Relaxed structures from a DFT study of Hf(OiPr)4 adsorbed on bare Cu2O(111)

They can include metastable forms and reference structures, such as a clean host or a free molecule. Learned potentials proposed many of the starting structures, and made any amorphous part.

A slab (C12Cu64H28HfO36), relaxed in r2SCAN+rVV10 with the first 48 atoms held:
141
Lattice="11.9648 0 0 -5.9824 10.3618 0 0 0 33" pbc="T T F"
O 3.5 1.739 5
O 9.482 1.739 5
O 0.509 6.92 5
O 6.491 6.92 5
Cu -1.04 2.603 5.627
Cu 4.942 2.603 5.627
Cu -4.031 7.784 5.627
Cu 1.951 7.784 5.627
Cu 3.378 0.077 5.687
Cu 9.361 0.077 5.687
Cu 2.124 2.662 5.716
Cu 8.107 2.662 5.716
Cu 0.387 5.258 5.687
Cu 6.369 5.258 5.687
Cu -0.867 7.843 5.716
Cu 5.116 7.843 5.716
O 0.505 3.472 6.111
O 6.487 3.472 6.111
O -2.486 8.653 6.111
O 3.496 8.653 6.111
Cu -2.011 4.684 6.224
Cu 3.971 4.684 6.224
Cu -5.002 9.865 6.224
Cu 0.98 9.865 6.224
O -0.15 0.395 7.472
O 5.833 0.395 7.472
O -3.141 5.576 7.472
O 2.841 5.576 7.472
Cu 0.05 3.676 7.914
Cu 6.032 3.676 7.914
Cu -2.941 8.857 7.914
Cu 3.041 8.857 7.914
Cu 1.334 1.229 8.211
Cu 4.325 1.218 8.158
Cu 7.316 1.229 8.211
Cu 10.307 1.218 8.158
Cu -1.658 6.41 8.211
Cu 1.334 6.399 8.158
Cu 4.325 6.41 8.211
Cu 7.316 6.399 8.158
Cu 2.772 3.872 8.253
Cu 8.754 3.872 8.253
Cu -0.219 9.053 8.253
Cu 5.763 9.053 8.253
O 2.842 2.11 8.836
O 8.824 2.11 8.836
O -0.149 7.291 8.836
O 5.833 7.291 8.836
O -3.345 8.932 9.731
O 2.828 9.2 9.735
O -0.144 3.789 9.764
O 5.756 3.804 9.757
Cu 4.276 4.772 10.326
Cu 5.709 2.062 10.392
Cu 7.269 4.63 10.44
Cu -1.631 4.661 10.448
Cu 1.314 4.769 10.375
Cu -3.245 7.2 10.392
Cu 2.83 7.48 10.424
Cu -1.83 9.771 10.405
Cu 1.231 9.908 10.359
Cu -4.766 9.858 10.504
Cu 4.321 9.975 10.535
Cu -0.123 2.111 10.581
Cu 5.614 7.173 10.64
Cu 2.873 1.995 10.662
Cu 8.943 2.223 10.66
Cu -0.002 7.326 10.657
O 5.641 0.313 11.008
O 2.797 5.721 10.965
O 8.791 5.477 11.087
O -0.181 0.409 11.341
O 2.975 1.853 12.496
O 9.06 2.418 12.49
O 5.508 7.08 12.471
O 0.117 7.42 12.487
Cu 7.176 7.905 12.5
Cu 2.834 0.025 12.647
Cu 6.582 0.689 12.606
Cu 3.117 4.813 12.597
Cu -1.607 8.031 12.643
Cu -1.297 3.249 12.823
Cu 4.181 8.309 12.844
Cu 1.553 2.959 12.895
Cu 7.381 3.028 12.931
Cu 5.615 5.291 12.911
Cu 0.221 5.617 12.868
Cu -3.202 5.787 12.9
Cu 1.514 8.55 12.9
Cu 8.952 0.654 12.986
Cu 4.471 2.807 12.978
Cu -5.719 10.321 13.096
O -3.237 8.637 13.268
O 0.202 3.949 13.547
O 5.877 3.675 13.682
O 2.943 9.357 13.654
H 4.675 0.323 14.434
O -3.148 6.255 14.718
O -5.091 9.862 14.824
H -2.184 4.447 14.883
H 10.9 1.423 14.978
H 6.316 0.403 15.127
H 4.726 7.199 15.12
H 1.297 2.185 15.216
Hf -3.801 8.195 15.244
H -0.524 8.472 15.272
C 5.256 0.237 15.362
H 7.373 4.156 15.511
C -2.678 5.158 15.561
H 4.384 10.232 15.655
C 11.015 0.732 15.825
H 5.225 5.668 15.873
C 0.502 0.32 15.955
H 4.929 1.03 16.04
H -0.818 6.155 15.993
C -0.918 9.223 15.978
H 2.473 1.187 16.104
C 1.432 1.512 16.069
C 4.774 6.647 16.065
C 8.121 4.474 16.24
O -2.305 8.966 16.177
H 3.751 6.497 16.416
C -1.642 5.681 16.532
O 6.907 7.622 16.601
H 10.685 1.256 16.726
H 8.476 3.591 16.778
H -5.365 10.051 16.846
H 1.215 2.079 16.977
H 7.65 5.152 16.952
H -1.234 4.855 17.118
C 5.595 7.422 17.083
H -2.084 6.406 17.221
H 5.134 8.413 17.216
H 0.885 9.256 17.154
C -0.185 9.091 17.299
H -0.329 8.097 17.724
H -0.562 9.83 18.01
H 6.032 5.718 18.339
C 5.642 6.733 18.437
H 4.641 6.674 18.868
H 6.284 7.287 19.123

A slab (C12Cu64H28HfO36), relaxed in r2SCAN+rVV10 with the first 48 atoms held:
141
Lattice="11.9648 0 0 -5.9824 10.3618 0 0 0 33" pbc="T T F"
O 3.5 1.739 5
O 9.482 1.739 5
O 0.509 6.92 5
O 6.491 6.92 5
Cu -1.04 2.603 5.627
Cu 4.942 2.603 5.627
Cu -4.031 7.784 5.627
Cu 1.951 7.784 5.627
Cu 3.378 0.077 5.687
Cu 9.361 0.077 5.687
Cu 2.124 2.662 5.716
Cu 8.107 2.662 5.716
Cu 0.387 5.258 5.687
Cu 6.369 5.258 5.687
Cu -0.867 7.843 5.716
Cu 5.116 7.843 5.716
O 0.505 3.472 6.111
O 6.487 3.472 6.111
O -2.486 8.653 6.111
O 3.496 8.653 6.111
Cu -2.011 4.684 6.224
Cu 3.971 4.684 6.224
Cu -5.002 9.865 6.224
Cu 0.98 9.865 6.224
O -0.15 0.395 7.472
O 5.833 0.395 7.472
O -3.141 5.576 7.472
O 2.841 5.576 7.472
Cu 0.05 3.676 7.914
Cu 6.032 3.676 7.914
Cu -2.941 8.857 7.914
Cu 3.041 8.857 7.914
Cu 1.334 1.229 8.211
Cu 4.325 1.218 8.158
Cu 7.316 1.229 8.211
Cu 10.307 1.218 8.158
Cu -1.658 6.41 8.211
Cu 1.334 6.399 8.158
Cu 4.325 6.41 8.211
Cu 7.316 6.399 8.158
Cu 2.772 3.872 8.253
Cu 8.754 3.872 8.253
Cu -0.219 9.053 8.253
Cu 5.763 9.053 8.253
O 2.842 2.11 8.836
O 8.824 2.11 8.836
O -0.149 7.291 8.836
O 5.833 7.291 8.836
O 5.568 3.827 9.714
O -0.244 3.953 9.736
O -3.225 9.046 9.752
O 2.877 8.96 9.762
Cu 5.762 2.087 10.33
Cu -3.281 7.275 10.316
Cu -0.246 2.235 10.442
Cu -1.804 4.722 10.387
Cu 7.072 4.663 10.408
Cu -1.677 9.867 10.363
Cu 1.401 9.859 10.424
Cu 4.338 9.913 10.398
Cu -4.688 9.952 10.439
Cu 4.146 4.712 10.527
Cu 1.219 4.784 10.542
Cu 2.808 7.261 10.525
Cu 5.938 7.197 10.65
Cu 2.592 2.185 10.653
Cu 8.644 2.233 10.653
Cu -0.166 7.427 10.661
O 5.848 0.339 10.979
O 8.597 5.526 10.977
O -0.194 0.492 11.085
O 2.708 5.583 11.335
Cu 4.99 0.958 12.542
O 2.28 2.267 12.474
O 8.449 2.321 12.48
O 6.038 7.188 12.481
O -0.166 7.648 12.491
Cu 4.473 8.196 12.495
Cu -2.796 6.297 12.612
Cu 8.785 0.526 12.672
Cu 1.507 8.398 12.66
Cu 0.764 3.257 12.812
Cu 5.648 5.418 12.828
Cu 11.504 0.246 12.889
Cu 2.589 0.514 12.945
Cu 6.769 2.978 12.865
Cu 9.942 3.34 12.862
Cu -0.407 5.866 12.905
Cu -4.451 8.211 12.909
Cu 3.878 3.032 12.961
Cu -1.735 8.479 12.971
Cu 2.836 6.186 13.095
O 3.075 9.17 13.298
O -0.592 4.198 13.546
O 5.351 3.812 13.612
O -3.192 9.252 13.691
H 6.545 0.18 14.364
O 11.119 0.018 14.715
H 0.473 1.592 14.807
O 2.911 6.933 14.836
H 2.248 4.267 14.932
H 0.019 9.055 15.168
H 0.414 5.965 15.302
H 7.158 7.323 15.268
Hf 3.751 8.861 15.263
C 0.168 10.128 15.305
H 6.095 5.908 15.436
H 5.177 0.226 15.498
C -0.066 0.951 15.521
H 3.892 4.566 15.537
H 7.826 1.927 15.627
H 10.28 2.364 15.668
C 2.831 4.686 15.765
H -4.445 9.888 15.771
C 2.462 6.14 15.966
C 6.759 6.591 15.978
C 0.972 6.326 16.173
O 2.362 9.733 16.245
C -1.001 1.824 16.326
H 0.732 7.376 16.343
C 7.122 0.063 16.438
C 0.948 0.22 16.374
H 7.596 6.012 16.374
C 7.377 1.555 16.553
O 4.944 8.06 16.557
H 6.438 2.09 16.711
H 2.591 4.104 16.659
H 1.63 0.945 16.825
H 2.996 6.525 16.842
H -0.426 2.558 16.896
H 10.383 1.216 17.025
H 0.638 5.754 17.042
C 5.999 7.293 17.091
H -5.534 10.034 17.174
H 8.052 1.777 17.38
H 0.71 10.053 17.378
H 4.865 5.535 17.643
H 6.685 7.985 17.6
C 5.468 6.308 18.123
H 6.298 5.819 18.637
H 4.856 6.824 18.864

The free adsorbate (C12H28HfO4), relaxed in r2SCAN+rVV10:
45
C12H28HfO4
Hf 0.133 0.274 0.053
C -2.054 1.584 -3.112
C -2.509 1.094 -1.748
C -3.29 -0.207 -1.837
O -1.392 0.92 -0.914
H -1.416 0.832 -3.584
H -1.481 2.507 -3.013
H -2.909 1.773 -3.764
H -3.148 1.862 -1.29
H -2.668 -0.983 -2.29
H -4.188 -0.082 -2.445
H -3.585 -0.543 -0.843
C 3.22 -1.319 -1.933
C 2.667 0.092 -2.054
C 2.062 0.352 -3.424
O 1.698 0.304 -1.061
H 3.632 -1.483 -0.937
H 4.008 -1.494 -2.669
H 2.422 -2.046 -2.1
H 3.482 0.809 -1.883
H 1.645 1.359 -3.471
H 1.258 -0.363 -3.616
H 2.813 0.249 -4.21
C 1.136 -3.444 1.098
C -0.177 -2.723 1.357
C -0.383 -2.42 2.832
O -0.212 -1.529 0.617
H 1.971 -2.83 1.447
H 1.267 -3.627 0.031
H 1.167 -4.401 1.623
H -1.005 -3.356 1.004
H 0.425 -1.78 3.195
H -1.328 -1.898 2.985
H -0.393 -3.338 3.423
C 0.1 1.607 3.942
C 0.228 2.328 2.611
C -1.001 3.164 2.293
O 0.444 1.39 1.588
H 0.988 1.004 4.135
H -0.769 0.944 3.924
H -0.022 2.318 4.761
H 1.106 2.988 2.649
H -0.89 3.653 1.324
H -1.161 3.931 3.053
H -1.886 2.524 2.254
